Relaxed surfaces of Al13MgNaTe20 (P1)

Miller indices refer to the conventional cell with roughly a = 10.4 Å, b = 10.4 Å, c = 10.5 Å, alpha = 89.3°, beta = 89.3°, gamma = 89.6°. A slab's termination, or an adsorbate's site, needn't be the most stable one. Unless it was free, the lattice is the bulk crystal's, which may come from another functional.

A (10-1) slab (26 Al, 2 Mg, 2 Na and 40 Te atoms), relaxed in r2SCAN+rVV10 with the first 27 atoms held:
70
Lattice="10.3574 0 0 0.3455 14.8565 0 0 0 29.3117" pbc="T T F"
Te 6.049 1.757 12.176
Te 4.708 12.93 12.186
Al 0.94 5.382 12.56
Al 9.803 9.37 12.579
Al 0.697 0.995 12.948
Te 3.533 4.819 12.89
Te 7.206 9.954 12.859
Mg 9.789 13.709 12.892
Te 9.834 3.358 13.425
Te 0.957 11.384 13.38
Te 0.214 7.375 14.055
Na 2.895 9.118 14.61
Te 2.751 0.897 14.702
Te 7.79 13.841 14.832
Al 3.679 3.347 15.136
Al 7.036 11.35 15.148
Te 5.315 7.234 15.463
Te 6.103 2.975 15.898
Te 4.57 11.569 15.948
Te 1.877 4.731 16.53
Te 8.793 9.909 16.536
Al 1.63 0.526 17.067
Al 8.993 14.059 17.142
Te 9.608 1.719 17.221
Al 7.088 7.948 17.212
Te 1.054 12.871 17.2
Al 3.616 6.614 17.3
Te 7.889 6.421 7.341
Te 2.759 8.352 7.295
Te 5.438 14.853 8.155
Te 6.416 10.557 8.581
Te 4.277 4.202 8.661
Al 3.966 10.01 8.818
Al 6.73 4.773 8.917
Te 8.482 2.621 9.101
Te 2.208 12.143 9.085
Al 8.915 6.797 9.634
Al 1.771 7.933 9.601
Al 6.867 0.645 9.869
Te 0.865 5.464 9.934
Al 3.796 14.11 9.946
Te 9.839 9.27 9.952
Te 8.695 13.376 10.373
Te 1.989 1.385 10.6
Al 6.709 11.72 10.843
Al 4.036 3.038 10.925
Te 3.63 8.794 11.308
Te 7.137 5.916 11.404
Al 8.01 3.441 11.55
Al 2.74 11.277 11.489
Te 8.589 5.841 17.395
Te 2.186 8.735 17.965
Al 6.629 4.193 18.107
Al 4.209 10.551 18.328
Te 3.625 1.167 18.6
Al 2.808 3.614 18.773
Al 8.019 10.932 18.876
Te 7.281 13.378 18.951
Te 4.647 5.435 19.43
Te 6.166 9.095 19.453
Al 1.116 12.604 19.831
Al 9.75 1.868 19.881
Al 0.351 8.079 19.883
Mg 9.458 5.46 20.002
Te 7.531 3.203 20.433
Te 3.553 11.949 20.437
Te 9.943 10.558 20.658
Te 1.125 3.7 20.761
Na 2.931 0.128 21.332
Te 10.593 14.585 21.303

A (01-1) slab (26 Al, 2 Mg, 2 Na and 40 Te atoms), relaxed in r2SCAN+rVV10 with the first 27 atoms held:
70
Lattice="10.3474 0 0 -0.3721 14.8446 0 0 0 29.359" pbc="T T F"
Al 3.312 0.69 12.099
Te 9.343 5.604 12.12
Al 6.397 14.195 12.105
Al 8.399 8.113 12.248
Te 0.442 9.313 12.171
Al 1.392 6.802 12.278
Te 1.609 2.638 12.789
Te 8.154 12.313 12.858
Te 5.828 4.318 13.435
Te 3.929 10.573 13.43
Te 4.631 14.771 13.899
Al 3.372 4.017 14.22
Al 6.37 10.853 14.21
Te 2.521 6.483 14.644
Te 7.212 8.382 14.561
Na 7.5 1.849 14.715
Te 10.21 0.145 15.313
Te 0.37 11.03 15.877
Te 9.565 4.17 16.029
Mg 9.29 8.69 16.394
Te 3.249 2.622 16.499
Al 0.53 6.53 16.469
Te 6.56 12.339 16.464
Al 0.66 2.085 16.826
Al 9.16 12.942 16.767
Te 5.724 5.691 17.174
Te 4.03 9.376 17.195
Na 6.869 7.527 7.982
Te 9.994 7.494 8.021
Te 0.669 3.576 8.53
Te 9.375 11.431 8.71
Te 6.946 4.556 8.903
Te 3.014 10.112 8.947
Mg 9.734 1.35 9.392
Al 9.348 5.425 9.47
Al 0.615 9.389 9.529
Al 0.017 13.708 9.598
Te 4.247 1.872 9.893
Te 5.522 13.034 9.875
Al 2.428 3.748 10.482
Te 3.182 6.198 10.53
Al 7.424 11.286 10.513
Te 6.53 8.879 10.618
Al 3.615 11.513 11.048
Al 6.186 3.281 11.075
Te 8.146 1.539 11.618
Te 1.62 13.284 11.627
Al 2.088 11.089 17.814
Al 7.707 4.066 17.879
Te 6.837 1.573 17.998
Te 2.983 13.552 18.046
Al 3.748 4.415 18.464
Al 6.061 10.595 18.489
Te 1.718 6.068 18.825
Te 8.064 8.937 18.904
Te 0.587 2.004 19.449
Al 3.149 8.246 19.45
Te 9.19 13.042 19.398
Al 6.563 6.855 19.468
Al 8.646 0.658 19.734
Al 1.144 14.374 19.775
Te 1.544 10.212 20.234
Te 8.172 4.885 20.311
Al 6.446 2.736 20.512
Al 3.325 12.346 20.502
Te 3.981 3.242 20.726
Te 5.765 11.735 20.762
Te 4.813 7.472 21.212
Te 7.608 1.04 22.024
Te 2.113 13.953 22.086
